Relaxed structures from a DFT study of Mo(NtBu)2(NMe2)2 adsorbed on dried amorphous SiO2, with strained, exposed Si and 1.4 free OH per nm²

They can include metastable forms and reference structures, such as a clean host or a free molecule. Learned potentials proposed many of the starting structures, and made any amorphous part.

A slab (C12H46MoN4O116Si58), relaxed in r2SCAN+rVV10 with the first 68 atoms held:
237
Lattice="16.9037 0 0 -0.0083 17.1644 0 0 0 34" pbc="T T F"
H 10.616 1.342 5
H 2.16 9.924 5
H 2.668 0.668 5.221
H 15.612 7.37 5.189
H 7.798 8.538 5.236
H 11.116 9.251 5.221
H 7.156 15.953 5.189
H 16.245 17.12 5.236
O 8.445 7.943 5.618
O 16.893 16.526 5.618
O 2.127 1.013 5.933
O 10.575 9.595 5.933
O 16.772 5.327 6.092
O 8.316 13.909 6.092
H 2.018 3.974 6.212
H 10.465 12.556 6.212
Si 10.798 1.415 6.449
Si 15.903 6.655 6.436
Si 2.342 9.997 6.449
Si 7.447 15.237 6.436
O 12.301 2.023 6.744
Si 9.534 8.569 6.654
O 3.845 10.605 6.744
Si 1.078 17.151 6.654
H 5.013 0.811 6.884
H 13.46 9.393 6.884
Si 1.007 4.649 7.027
Si 9.455 13.231 7.027
O 9.667 2.399 7.086
O 14.518 6.223 7.147
O 2.218 8.501 7.092
O 1.211 10.981 7.086
O 6.062 14.805 7.147
O 10.665 17.083 7.092
O 10.306 7.273 7.21
O 1.85 15.855 7.21
O 16.693 7.598 7.481
O 8.237 16.18 7.481
O 14.925 2.126 7.704
O 6.469 10.708 7.704
O 0.374 0.865 7.784
O 1.732 5.891 7.81
O 8.822 9.447 7.784
O 10.179 14.474 7.81
O 10.386 4.781 7.875
O 1.93 13.363 7.875
Si 13.327 1.973 8
O 0.263 3.551 7.951
Si 1.32 7.47 7.968
Si 4.871 10.555 8
O 8.71 12.133 7.951
Si 9.767 16.052 7.968
Si 16.445 2.143 8.301
Si 9.608 3.451 8.312
Si 10.825 6.255 8.346
Si 7.989 10.725 8.301
Si 1.152 12.034 8.312
Si 2.369 14.837 8.346
O 13.062 0.506 8.647
O 4.606 9.089 8.647
O 8.096 3.811 8.835
O 16.543 12.393 8.835
O 12.956 3.131 9.101
O 4.5 11.713 9.101
O 10.351 2.717 9.562
O 1.894 11.3 9.562
O 10.039 6.651 9.685
O 1.583 15.233 9.685
Si 5.151 0.882 8.358
Si 13.533 9.499 8.363
O 6.337 1.949 8.538
O 14.722 10.567 8.508
Si 13.979 6.556 8.633
Si 5.538 15.107 8.646
O 12.411 6.181 8.652
O 3.954 14.777 8.655
O 14.08 8.114 9.005
O 5.678 16.668 9.003
O 3.814 1.288 9.213
O 12.198 9.919 9.222
O 1.29 7.824 9.55
O 9.765 16.455 9.525
Si 7.037 2.893 9.617
Si 15.46 11.479 9.588
O 14.981 5.789 9.654
O 6.523 14.327 9.659
O 16.558 1.882 9.869
O 7.979 10.532 9.894
Si 4.779 8.687 10.225
Si 13.231 0.206 10.266
O 5.857 3.744 10.332
O 14.295 12.362 10.294
O 0.312 4.327 10.538
O 6.188 7.964 10.515
O 16.383 10.589 10.599
O 7.973 2.065 10.667
Si 13.264 3.129 10.675
Si 15.693 4.861 10.747
Si 4.779 11.631 10.686
O 12.07 16.36 10.746
O 14.669 16.81 10.715
Si 3.326 1.318 10.771
O 14.828 3.49 10.834
O 3.571 7.752 10.77
Si 11.676 9.964 10.781
O 8.625 12.904 10.817
O 2.084 2.355 10.89
Si 0.526 2.742 10.916
Si 1.058 10.88 10.93
Si 7.13 13.551 10.939
Si 9.563 2.304 10.955
Si 1.984 7.997 10.998
O 10.375 10.914 10.957
Si 10.478 16.589 10.959
O 13.002 1.593 11.085
O 4.692 10.069 11.053
Si 8.794 11.289 11.08
O 6.237 12.199 11.058
Si 10.075 7.33 11.162
O 11.274 8.447 11.246
Si 1.635 15.885 11.178
O 2.844 16.994 11.248
O 10.189 0.929 11.531
O 8.679 8.087 11.458
O 1.704 9.52 11.528
O 0.269 16.69 11.537
O 12.576 4.238 11.65
O 4.543 1.929 11.694
O 12.909 10.608 11.674
O 3.837 12.51 11.656
Si 5.249 3.406 11.801
Si 13.66 12.067 11.757
Si 7.111 7.898 11.857
O 9.736 3.5 12.021
O 1.082 12.092 11.985
O 9.954 15.519 12.022
Si 15.626 16.623 12.02
O 1.413 6.985 12.132
O 15.667 5.524 12.197
O 16.748 2.425 12.329
O 10.284 6.147 12.262
O 12.602 13.145 12.349
O 7.032 14.439 12.262
O 1.809 14.682 12.261
O 4.155 4.462 12.379
O 6.998 6.358 12.385
O 8.146 10.835 12.481
O 15.38 15.11 12.553
O 14.979 12.295 12.716
O 6.559 3.627 12.766
O 6.593 9.002 12.919
Si 9.987 4.743 13.025
Si 1.445 13.281 13.016
O 15.285 0.63 13.156
Si 15.382 2.287 13.235
O 13.764 2.736 13.322
Si 12.921 4.175 13.28
Si 4.295 12.551 13.254
Si 6.976 5.09 13.387
Si 6.784 10.63 13.446
Si 15.382 13.732 13.42
O 5.155 11.136 13.462
Si 9.909 15.276 13.633
Si 1.412 6.702 13.745
O 5.262 13.737 13.721
Si 15.655 5.061 13.753
O 11.388 4.378 13.871
O 8.561 4.915 13.878
O 2.763 12.799 13.89
O 0.049 13.524 13.894
Si 12.527 13.552 13.944
Si 7.022 13.905 13.854
H 10.13 0.313 13.971
Si 4.104 4.93 13.955
O 13.991 5.224 13.989
O 8.67 14.358 14.044
O 2.821 5.93 14.093
H 1.785 8.862 14.144
O 11.361 14.648 14.091
O 7.26 12.276 14.167
O 15.903 3.511 14.255
O 5.646 5.424 14.341
O 0.06 5.902 14.285
O 14.075 13.961 14.409
O 9.741 16.707 14.399
O 1.371 8.103 14.562
H 8.803 9 14.72
O 12.071 12.288 14.868
H 2.947 3.371 15.046
O 3.853 3.67 14.952
H 9.143 10.702 15.098
N 7.092 10.149 15.213
H 12.771 11.706 15.167
H 6.648 8.077 15.259
H 5.252 9.151 15.433
C 8.537 9.839 15.372
H 2.612 10.973 15.635
H 4.63 14.639 15.604
C 6.294 9.008 15.707
N 6.722 14.278 15.711
H 5.635 16.092 15.777
Mo 6.611 12.088 16.141
C 5.508 15.049 16.084
H 8.041 15.9 16.11
H 8.738 9.565 16.408
H 8.747 14.303 16.384
H 3.379 9.615 16.489
N 4.932 11.854 16.546
C 7.842 14.892 16.478
C 2.879 10.576 16.615
H 2.731 13.31 16.59
H 6.384 8.944 16.793
H 1.962 10.405 17.183
H 5.386 15.024 17.168
C 3.773 11.573 17.363
H 7.549 14.942 17.527
N 7.607 11.952 17.557
C 3.015 12.892 17.555
H 10.161 11.14 17.764
H 2.11 12.706 18.137
H 10.07 12.879 18.051
H 3.63 13.616 18.091
C 9.846 11.901 18.478
H 8.316 9.604 18.642
H 4.742 10.063 18.573
C 4.201 11 18.713
C 8.349 11.774 18.78
H 4.851 11.703 19.236
C 8.034 10.386 19.349
H 3.325 10.803 19.335
H 10.428 11.781 19.395
H 8.165 13.846 19.404
H 6.97 10.292 19.566
C 7.915 12.853 19.779
H 6.84 12.805 19.954
H 8.596 10.231 20.271
H 8.432 12.704 20.728

A slab (C12H46MoN4O116Si58), relaxed in r2SCAN+rVV10 with the first 68 atoms held:
237
Lattice="16.9037 0 0 -0.0083 17.1644 0 0 0 34" pbc="T T F"
H 10.616 1.342 5
H 2.16 9.924 5
H 2.668 0.668 5.221
H 15.612 7.37 5.189
H 7.798 8.538 5.236
H 11.116 9.251 5.221
H 7.156 15.953 5.189
H 16.245 17.12 5.236
O 8.445 7.943 5.618
O 16.893 16.526 5.618
O 2.127 1.013 5.933
O 10.575 9.595 5.933
O 16.772 5.327 6.092
O 8.316 13.909 6.092
H 2.018 3.974 6.212
H 10.465 12.556 6.212
Si 10.798 1.415 6.449
Si 15.903 6.655 6.436
Si 2.342 9.997 6.449
Si 7.447 15.237 6.436
O 12.301 2.023 6.744
Si 9.534 8.569 6.654
O 3.845 10.605 6.744
Si 1.078 17.151 6.654
H 5.013 0.811 6.884
H 13.46 9.393 6.884
Si 1.007 4.649 7.027
Si 9.455 13.231 7.027
O 9.667 2.399 7.086
O 14.518 6.223 7.147
O 2.218 8.501 7.092
O 1.211 10.981 7.086
O 6.062 14.805 7.147
O 10.665 17.083 7.092
O 10.306 7.273 7.21
O 1.85 15.855 7.21
O 16.693 7.598 7.481
O 8.237 16.18 7.481
O 14.925 2.126 7.704
O 6.469 10.708 7.704
O 0.374 0.865 7.784
O 1.732 5.891 7.81
O 8.822 9.447 7.784
O 10.179 14.474 7.81
O 10.386 4.781 7.875
O 1.93 13.363 7.875
Si 13.327 1.973 8
O 0.263 3.551 7.951
Si 1.32 7.47 7.968
Si 4.871 10.555 8
O 8.71 12.133 7.951
Si 9.767 16.052 7.968
Si 16.445 2.143 8.301
Si 9.608 3.451 8.312
Si 10.825 6.255 8.346
Si 7.989 10.725 8.301
Si 1.152 12.034 8.312
Si 2.369 14.837 8.346
O 13.062 0.506 8.647
O 4.606 9.089 8.647
O 8.096 3.811 8.835
O 16.543 12.393 8.835
O 12.956 3.131 9.101
O 4.5 11.713 9.101
O 10.351 2.717 9.562
O 1.894 11.3 9.562
O 10.039 6.651 9.685
O 1.583 15.233 9.685
Si 5.151 0.883 8.358
Si 13.532 9.5 8.363
O 6.337 1.95 8.539
O 14.725 10.565 8.505
Si 13.979 6.557 8.633
Si 5.538 15.107 8.647
O 12.411 6.181 8.652
O 3.955 14.776 8.656
O 14.077 8.115 9.005
O 5.678 16.668 9.003
O 3.814 1.289 9.213
O 12.196 9.922 9.222
O 1.29 7.828 9.549
O 9.763 16.458 9.524
Si 7.037 2.894 9.617
Si 15.459 11.479 9.587
O 14.982 5.791 9.654
O 6.523 14.33 9.664
O 16.559 1.883 9.869
O 7.976 10.53 9.895
Si 4.778 8.686 10.224
Si 13.229 0.207 10.267
O 5.857 3.745 10.333
O 14.29 12.357 10.289
O 0.312 4.33 10.535
O 6.187 7.962 10.512
O 16.382 10.588 10.597
O 7.973 2.066 10.668
Si 13.264 3.131 10.675
Si 15.694 4.862 10.747
Si 4.778 11.631 10.685
O 12.067 16.362 10.748
O 14.666 16.811 10.719
Si 3.325 1.319 10.771
O 14.828 3.491 10.831
O 3.57 7.754 10.77
Si 11.677 9.966 10.782
O 8.625 12.899 10.82
O 2.084 2.358 10.89
Si 0.526 2.744 10.915
Si 1.055 10.882 10.929
Si 7.131 13.55 10.942
Si 9.562 2.306 10.955
Si 1.984 7.998 10.997
O 10.371 10.909 10.966
Si 10.475 16.592 10.958
O 13 1.595 11.085
O 4.694 10.069 11.051
Si 8.789 11.284 11.084
O 6.236 12.199 11.06
Si 10.076 7.331 11.161
O 11.275 8.447 11.245
Si 1.632 15.888 11.177
O 2.844 16.996 11.247
O 10.186 0.931 11.533
O 8.679 8.087 11.456
O 1.699 9.52 11.533
O 0.268 16.697 11.532
O 12.577 4.241 11.649
O 4.543 1.929 11.694
O 12.903 10.614 11.675
O 3.835 12.514 11.65
Si 5.249 3.406 11.801
Si 13.66 12.071 11.759
Si 7.111 7.894 11.853
O 9.735 3.502 12.021
O 1.081 12.092 11.984
O 9.938 15.522 12.016
Si 15.627 16.627 12.021
O 1.41 6.982 12.126
O 15.669 5.524 12.197
O 16.749 2.431 12.329
O 10.283 6.149 12.263
O 12.601 13.159 12.333
O 7.042 14.431 12.272
O 1.804 14.686 12.259
O 4.156 4.462 12.379
O 6.999 6.354 12.383
O 8.142 10.834 12.491
O 15.387 15.116 12.558
O 14.983 12.309 12.704
O 6.559 3.625 12.766
O 6.592 8.998 12.915
Si 9.988 4.744 13.026
Si 1.439 13.285 13.014
O 15.288 0.635 13.157
Si 15.384 2.291 13.237
Si 4.289 12.553 13.248
O 13.766 2.74 13.32
Si 12.923 4.179 13.279
Si 6.976 5.089 13.387
Si 6.769 10.623 13.447
Si 15.38 13.735 13.424
O 5.146 11.136 13.451
Si 9.902 15.277 13.626
Si 1.416 6.704 13.74
O 5.267 13.727 13.721
Si 15.656 5.064 13.755
O 11.389 4.38 13.87
O 8.561 4.916 13.878
O 2.761 12.806 13.883
O 0.048 13.527 13.896
Si 12.534 13.57 13.929
Si 7.028 13.888 13.86
H 10.071 0.316 13.97
Si 4.104 4.928 13.957
O 13.992 5.227 13.989
H 1.608 8.901 14.024
O 8.69 14.321 14.047
O 2.818 5.924 14.097
O 11.368 14.677 14.073
O 7.257 12.258 14.186
O 15.904 3.514 14.258
O 5.647 5.425 14.341
O 0.064 5.904 14.283
O 14.068 13.974 14.403
O 9.698 16.701 14.395
O 1.41 8.115 14.54
H 8.696 8.928 14.802
H 11.252 11.983 14.79
O 12.165 12.274 14.847
H 2.953 3.366 15.047
O 3.859 3.667 14.953
H 6.502 8.07 15.248
N 7.005 10.131 15.226
H 9.064 10.621 15.189
H 5.13 9.184 15.358
C 8.428 9.775 15.442
H 2.566 10.959 15.524
H 4.638 14.694 15.571
C 6.154 9.01 15.681
N 6.717 14.271 15.709
H 5.683 16.116 15.767
Mo 6.532 12.082 16.141
C 5.52 15.076 16.067
H 8.074 15.856 16.123
H 2.642 13.333 16.415
H 8.736 14.24 16.401
H 8.586 9.501 16.485
H 3.287 9.632 16.458
C 2.787 10.597 16.527
N 4.843 11.877 16.511
C 7.845 14.853 16.488
H 6.191 8.945 16.77
H 1.844 10.448 17.058
H 5.382 15.05 17.149
C 3.646 11.618 17.283
C 2.883 12.944 17.404
H 7.545 14.909 17.535
N 7.494 11.932 17.58
H 10.016 11.058 17.933
H 1.953 12.774 17.949
H 3.475 13.682 17.946
H 9.947 12.805 18.2
H 4.554 10.141 18.577
C 9.679 11.836 18.62
H 8.082 9.575 18.715
C 4.012 11.084 18.666
C 8.165 11.745 18.843
H 4.639 11.799 19.199
H 3.108 10.906 19.252
C 7.787 10.369 19.403
H 7.988 13.826 19.441
H 6.712 10.306 19.569
H 10.21 11.711 19.566
C 7.707 12.841 19.811
H 6.625 12.81 19.941
H 8.3 10.206 20.352
H 8.182 12.692 20.783

A slab (C12H46MoN4O116Si58), relaxed in r2SCAN+rVV10 with the first 68 atoms held:
237
Lattice="16.9037 0 0 -0.0083 17.1644 0 0 0 34" pbc="T T F"
H 10.616 1.342 5
H 2.16 9.924 5
H 2.668 0.668 5.221
H 15.612 7.37 5.189
H 7.798 8.538 5.236
H 11.116 9.251 5.221
H 7.156 15.953 5.189
H 16.245 17.12 5.236
O 8.445 7.943 5.618
O 16.893 16.526 5.618
O 2.127 1.013 5.933
O 10.575 9.595 5.933
O 16.772 5.327 6.092
O 8.316 13.909 6.092
H 2.018 3.974 6.212
H 10.465 12.556 6.212
Si 10.798 1.415 6.449
Si 15.903 6.655 6.436
Si 2.342 9.997 6.449
Si 7.447 15.237 6.436
O 12.301 2.023 6.744
Si 9.534 8.569 6.654
O 3.845 10.605 6.744
Si 1.078 17.151 6.654
H 5.013 0.811 6.884
H 13.46 9.393 6.884
Si 1.007 4.649 7.027
Si 9.455 13.231 7.027
O 9.667 2.399 7.086
O 14.518 6.223 7.147
O 2.218 8.501 7.092
O 1.211 10.981 7.086
O 6.062 14.805 7.147
O 10.665 17.083 7.092
O 10.306 7.273 7.21
O 1.85 15.855 7.21
O 16.693 7.598 7.481
O 8.237 16.18 7.481
O 14.925 2.126 7.704
O 6.469 10.708 7.704
O 0.374 0.865 7.784
O 1.732 5.891 7.81
O 8.822 9.447 7.784
O 10.179 14.474 7.81
O 10.386 4.781 7.875
O 1.93 13.363 7.875
Si 13.327 1.973 8
O 0.263 3.551 7.951
Si 1.32 7.47 7.968
Si 4.871 10.555 8
O 8.71 12.133 7.951
Si 9.767 16.052 7.968
Si 16.445 2.143 8.301
Si 9.608 3.451 8.312
Si 10.825 6.255 8.346
Si 7.989 10.725 8.301
Si 1.152 12.034 8.312
Si 2.369 14.837 8.346
O 13.062 0.506 8.647
O 4.606 9.089 8.647
O 8.096 3.811 8.835
O 16.543 12.393 8.835
O 12.956 3.131 9.101
O 4.5 11.713 9.101
O 10.351 2.717 9.562
O 1.894 11.3 9.562
O 10.039 6.651 9.685
O 1.583 15.233 9.685
Si 5.151 0.882 8.358
Si 13.534 9.498 8.363
O 6.338 1.949 8.538
O 14.723 10.567 8.508
Si 13.98 6.556 8.633
Si 5.538 15.107 8.646
O 12.411 6.181 8.652
O 3.954 14.777 8.656
O 14.08 8.114 9.005
O 5.678 16.668 9.004
O 3.814 1.287 9.214
O 12.198 9.919 9.221
O 1.29 7.823 9.55
O 9.765 16.454 9.525
Si 7.038 2.893 9.617
Si 15.461 11.479 9.588
O 14.982 5.789 9.654
O 6.523 14.326 9.657
O 16.559 1.882 9.869
O 7.979 10.533 9.893
Si 4.78 8.686 10.225
Si 13.232 0.205 10.266
O 5.857 3.744 10.332
O 14.295 12.362 10.294
O 0.313 4.327 10.538
O 6.189 7.963 10.515
O 16.383 10.589 10.599
O 7.973 2.065 10.667
Si 13.264 3.129 10.675
Si 15.694 4.861 10.747
Si 4.78 11.63 10.686
O 12.071 16.359 10.746
O 14.67 16.81 10.716
Si 3.326 1.317 10.772
O 14.828 3.49 10.833
O 3.572 7.752 10.77
Si 11.676 9.965 10.78
O 8.625 12.906 10.817
O 2.084 2.355 10.891
Si 0.526 2.741 10.916
Si 1.058 10.88 10.93
Si 7.13 13.553 10.939
Si 9.563 2.304 10.955
Si 1.985 7.997 10.998
O 10.377 10.916 10.953
Si 10.479 16.588 10.959
O 13.003 1.593 11.085
O 4.696 10.068 11.052
Si 8.796 11.291 11.078
O 6.237 12.2 11.06
Si 10.075 7.33 11.162
O 11.274 8.447 11.246
Si 1.635 15.883 11.179
O 2.844 16.994 11.248
O 10.189 0.929 11.53
O 8.679 8.086 11.458
O 1.705 9.52 11.527
O 0.269 16.689 11.538
O 12.577 4.238 11.65
O 4.543 1.928 11.695
O 12.909 10.608 11.674
O 3.836 12.505 11.658
Si 5.249 3.405 11.801
Si 13.66 12.067 11.757
Si 7.111 7.898 11.857
O 9.736 3.5 12.022
O 1.083 12.091 11.986
O 9.955 15.519 12.023
Si 15.626 16.622 12.02
O 1.413 6.985 12.132
O 15.668 5.523 12.197
O 16.748 2.425 12.329
O 10.285 6.147 12.263
O 12.602 13.145 12.348
O 7.032 14.442 12.261
O 1.811 14.68 12.261
O 4.156 4.461 12.379
O 6.998 6.358 12.387
O 8.149 10.835 12.479
O 15.379 15.109 12.554
O 14.979 12.295 12.716
O 6.56 3.627 12.766
O 6.594 9.003 12.919
Si 9.987 4.743 13.025
Si 1.447 13.279 13.018
O 15.285 0.63 13.157
Si 15.382 2.287 13.235
O 13.765 2.736 13.322
Si 12.921 4.175 13.28
Si 4.297 12.547 13.255
Si 6.976 5.09 13.387
Si 6.789 10.63 13.444
Si 15.382 13.731 13.42
O 5.16 11.134 13.466
Si 9.909 15.278 13.634
Si 1.412 6.702 13.745
O 5.261 13.737 13.718
Si 15.655 5.06 13.754
O 11.388 4.378 13.871
O 8.562 4.915 13.878
O 2.764 12.796 13.892
O 0.049 13.524 13.894
Si 12.527 13.551 13.943
Si 7.019 13.909 13.853
H 10.138 0.315 13.97
Si 4.105 4.929 13.956
O 13.991 5.224 13.989
O 8.665 14.367 14.047
O 2.823 5.931 14.094
O 11.358 14.645 14.092
H 1.792 8.86 14.15
O 7.263 12.281 14.161
O 15.903 3.51 14.255
O 5.647 5.423 14.342
O 0.061 5.901 14.284
O 14.074 13.96 14.409
O 9.748 16.71 14.399
O 1.371 8.102 14.563
H 8.851 9.032 14.685
O 12.072 12.285 14.867
H 2.947 3.368 15.042
O 3.853 3.67 14.952
H 9.171 10.738 15.061
N 7.13 10.153 15.206
H 12.773 11.705 15.166
H 6.72 8.074 15.258
C 8.582 9.866 15.343
H 5.311 9.125 15.458
H 2.643 10.949 15.647
H 4.619 14.6 15.616
C 6.36 8.999 15.713
N 6.719 14.276 15.713
H 5.599 16.07 15.785
Mo 6.64 12.085 16.142
C 5.492 15.024 16.092
H 8.013 15.919 16.107
H 8.803 9.593 16.375
H 8.744 14.334 16.384
H 3.431 9.577 16.457
C 7.83 14.908 16.477
C 2.924 10.53 16.613
N 4.967 11.825 16.554
H 2.752 13.261 16.655
H 6.471 8.935 16.797
H 2.016 10.336 17.187
H 5.376 14.996 17.177
C 3.819 11.515 17.376
H 7.538 14.957 17.527
N 7.646 11.959 17.552
C 3.053 12.824 17.607
H 10.221 11.223 17.727
H 10.088 12.954 18.046
H 2.158 12.617 18.197
H 3.67 13.54 18.15
H 4.815 9.986 18.54
C 9.893 11.963 18.457
H 8.436 9.624 18.617
C 4.266 10.914 18.708
C 8.402 11.793 18.768
H 4.916 11.611 19.239
C 8.128 10.392 19.327
H 3.4 10.694 19.334
H 10.484 11.842 19.367
H 8.156 13.854 19.407
H 7.067 10.265 19.541
C 7.946 12.851 19.778
H 6.875 12.765 19.969
H 8.692 10.248 20.25
H 8.481 12.715 20.72

A slab (C12H46MoN4O116Si58), relaxed in r2SCAN+rVV10 with the first 68 atoms held:
237
Lattice="16.9037 0 0 -0.0083 17.1644 0 0 0 34" pbc="T T F"
H 10.616 1.342 5
H 2.16 9.924 5
H 2.668 0.668 5.221
H 15.612 7.37 5.189
H 7.798 8.538 5.236
H 11.116 9.251 5.221
H 7.156 15.953 5.189
H 16.245 17.12 5.236
O 8.445 7.943 5.618
O 16.893 16.526 5.618
O 2.127 1.013 5.933
O 10.575 9.595 5.933
O 16.772 5.327 6.092
O 8.316 13.909 6.092
H 2.018 3.974 6.212
H 10.465 12.556 6.212
Si 10.798 1.415 6.449
Si 15.903 6.655 6.436
Si 2.342 9.997 6.449
Si 7.447 15.237 6.436
O 12.301 2.023 6.744
Si 9.534 8.569 6.654
O 3.845 10.605 6.744
Si 1.078 17.151 6.654
H 5.013 0.811 6.884
H 13.46 9.393 6.884
Si 1.007 4.649 7.027
Si 9.455 13.231 7.027
O 9.667 2.399 7.086
O 14.518 6.223 7.147
O 2.218 8.501 7.092
O 1.211 10.981 7.086
O 6.062 14.805 7.147
O 10.665 17.083 7.092
O 10.306 7.273 7.21
O 1.85 15.855 7.21
O 16.693 7.598 7.481
O 8.237 16.18 7.481
O 14.925 2.126 7.704
O 6.469 10.708 7.704
O 0.374 0.865 7.784
O 1.732 5.891 7.81
O 8.822 9.447 7.784
O 10.179 14.474 7.81
O 10.386 4.781 7.875
O 1.93 13.363 7.875
Si 13.327 1.973 8
O 0.263 3.551 7.951
Si 1.32 7.47 7.968
Si 4.871 10.555 8
O 8.71 12.133 7.951
Si 9.767 16.052 7.968
Si 16.445 2.143 8.301
Si 9.608 3.451 8.312
Si 10.825 6.255 8.346
Si 7.989 10.725 8.301
Si 1.152 12.034 8.312
Si 2.369 14.837 8.346
O 13.062 0.506 8.647
O 4.606 9.089 8.647
O 8.096 3.811 8.835
O 16.543 12.393 8.835
O 12.956 3.131 9.101
O 4.5 11.713 9.101
O 10.351 2.717 9.562
O 1.894 11.3 9.562
O 10.039 6.651 9.685
O 1.583 15.233 9.685
Si 5.151 0.883 8.358
Si 13.533 9.499 8.363
O 6.338 1.949 8.539
O 14.726 10.565 8.506
Si 13.979 6.556 8.633
Si 5.538 15.107 8.647
O 12.411 6.181 8.652
O 3.955 14.776 8.656
O 14.078 8.114 9.005
O 5.678 16.668 9.004
O 3.815 1.288 9.213
O 12.198 9.922 9.222
O 1.291 7.827 9.549
O 9.763 16.46 9.523
Si 7.037 2.893 9.617
Si 15.459 11.479 9.588
O 14.982 5.79 9.654
O 6.523 14.328 9.663
O 16.559 1.883 9.869
O 7.977 10.53 9.894
Si 4.779 8.687 10.225
Si 13.231 0.206 10.267
O 5.857 3.744 10.332
O 14.29 12.357 10.29
O 0.313 4.329 10.536
O 6.188 7.962 10.511
O 16.382 10.59 10.599
O 7.973 2.066 10.668
Si 13.264 3.13 10.675
Si 15.694 4.862 10.747
Si 4.78 11.632 10.685
O 12.068 16.361 10.747
O 14.668 16.811 10.718
Si 3.326 1.318 10.77
O 14.828 3.491 10.832
O 3.571 7.755 10.771
Si 11.678 9.965 10.782
O 8.627 12.899 10.819
O 2.085 2.357 10.889
Si 0.527 2.744 10.915
Si 1.057 10.882 10.93
Si 7.133 13.551 10.941
Si 9.562 2.306 10.956
Si 1.984 7.997 10.998
O 10.373 10.91 10.964
Si 10.477 16.592 10.957
O 13.002 1.595 11.085
O 4.696 10.069 11.052
Si 8.791 11.284 11.082
O 6.238 12.199 11.062
Si 10.077 7.331 11.161
O 11.275 8.447 11.245
Si 1.634 15.887 11.177
O 2.845 16.995 11.247
O 10.188 0.931 11.532
O 8.679 8.087 11.457
O 1.698 9.519 11.533
O 0.27 16.696 11.534
O 12.577 4.24 11.649
O 4.543 1.928 11.694
O 12.905 10.613 11.676
O 3.838 12.514 11.652
Si 5.25 3.405 11.801
Si 13.662 12.07 11.761
Si 7.111 7.894 11.852
O 9.735 3.502 12.021
O 1.086 12.091 11.987
O 9.941 15.522 12.014
Si 15.628 16.626 12.022
O 1.411 6.982 12.127
O 15.669 5.525 12.196
O 16.75 2.43 12.329
O 10.284 6.149 12.263
O 12.602 13.156 12.338
O 7.046 14.434 12.27
O 1.807 14.684 12.259
O 4.156 4.461 12.379
O 6.999 6.355 12.383
O 8.146 10.831 12.489
O 15.388 15.115 12.559
O 14.986 12.308 12.705
O 6.56 3.625 12.766
O 6.591 8.999 12.913
Si 9.988 4.744 13.026
Si 1.443 13.284 13.017
O 15.288 0.635 13.157
Si 15.384 2.291 13.236
Si 4.294 12.553 13.25
O 13.766 2.739 13.321
Si 12.923 4.178 13.279
Si 6.977 5.089 13.387
Si 6.773 10.623 13.446
Si 15.383 13.734 13.424
O 5.15 11.137 13.459
Si 9.908 15.279 13.623
Si 1.418 6.703 13.741
O 5.274 13.727 13.722
Si 15.657 5.065 13.754
O 11.389 4.38 13.87
O 8.562 4.916 13.878
O 2.766 12.806 13.887
O 0.051 13.527 13.897
Si 12.537 13.572 13.932
Si 7.035 13.891 13.857
H 10.084 0.318 13.973
Si 4.105 4.926 13.957
O 13.992 5.227 13.988
H 1.574 8.903 14.015
O 8.697 14.322 14.043
O 2.816 5.917 14.098
O 11.375 14.684 14.072
O 7.266 12.26 14.179
O 15.905 3.515 14.256
O 5.647 5.424 14.341
O 0.064 5.906 14.282
O 14.072 13.973 14.404
O 9.7 16.703 14.391
O 1.424 8.114 14.542
H 8.693 8.906 14.773
H 11.245 12 14.807
O 12.161 12.283 14.856
H 2.957 3.362 15.049
O 3.863 3.663 14.952
H 6.497 8.075 15.244
N 7.024 10.13 15.221
H 9.089 10.593 15.161
H 5.14 9.205 15.374
C 8.444 9.754 15.419
H 2.631 10.949 15.611
H 4.644 14.667 15.583
C 6.165 9.018 15.683
N 6.731 14.275 15.706
H 5.67 16.106 15.756
Mo 6.583 12.085 16.146
C 5.525 15.066 16.067
H 8.062 15.885 16.11
H 8.753 14.282 16.392
H 8.611 9.476 16.459
H 2.702 13.335 16.476
C 7.852 14.879 16.479
H 3.347 9.635 16.566
C 2.852 10.604 16.62
N 4.907 11.882 16.569
H 6.215 8.949 16.772
H 1.909 10.471 17.155
H 5.396 15.048 17.15
C 3.719 11.633 17.355
N 7.598 11.938 17.548
C 2.956 12.959 17.467
H 7.554 14.934 17.526
H 10.097 10.976 17.851
H 2.033 12.795 18.026
H 3.553 13.705 17.992
H 10.096 12.729 18.088
C 9.805 11.776 18.533
H 8.128 9.577 18.702
H 4.646 10.175 18.658
C 4.101 11.117 18.741
C 8.296 11.743 18.796
H 3.205 10.944 19.34
H 4.733 11.841 19.258
C 7.883 10.39 19.386
H 8.224 13.836 19.372
H 10.355 11.648 19.467
H 6.812 10.37 19.585
C 7.904 12.869 19.759
H 6.823 12.89 19.906
H 8.417 10.22 20.323
H 8.386 12.709 20.724

The free adsorbate (C12H30MoN4), relaxed in r2SCAN+rVV10:
47
C12H30MoN4
Mo 0.238 0.105 -0.734
C -3.309 0.999 0.667
C -2.655 -0.37 0.446
C -3.583 -1.269 -0.379
C -2.352 -1.03 1.794
N -1.44 -0.177 -0.297
H -3.52 1.477 -0.29
H -2.64 1.648 1.235
H -4.246 0.892 1.219
H -3.114 -2.238 -0.552
H -4.528 -1.428 0.145
H -3.794 -0.809 -1.346
H -1.686 -0.396 2.381
H -1.863 -1.993 1.64
H -3.272 -1.19 2.361
C 1.629 -1.465 2.456
C 1.973 -0.082 1.892
C 1.403 1.015 2.797
C 3.494 0.072 1.779
N 1.406 0.047 0.576
H 0.548 -1.58 2.536
H 2.01 -2.246 1.796
H 2.072 -1.595 3.446
H 1.629 2 2.384
H 0.319 0.917 2.87
H 1.831 0.949 3.799
H 3.905 -0.7 1.126
H 3.963 -0.018 2.761
H 3.747 1.047 1.36
C 2.09 -1.708 -2.272
N 0.725 -1.283 -2.042
C -0.216 -2.005 -2.872
H 2.396 -1.516 -3.31
H 2.774 -1.177 -1.611
H 2.2 -2.788 -2.092
H -1.236 -1.694 -2.654
H -0.138 -3.089 -2.7
H -0.02 -1.83 -3.939
C -0.728 2.499 -2.269
N 0.345 1.92 -1.487
C 1.452 2.838 -1.325
H -1.561 1.803 -2.355
H -0.388 2.753 -3.283
H -1.098 3.425 -1.804
H 2.228 2.393 -0.705
H 1.118 3.774 -0.851
H 1.893 3.105 -2.296
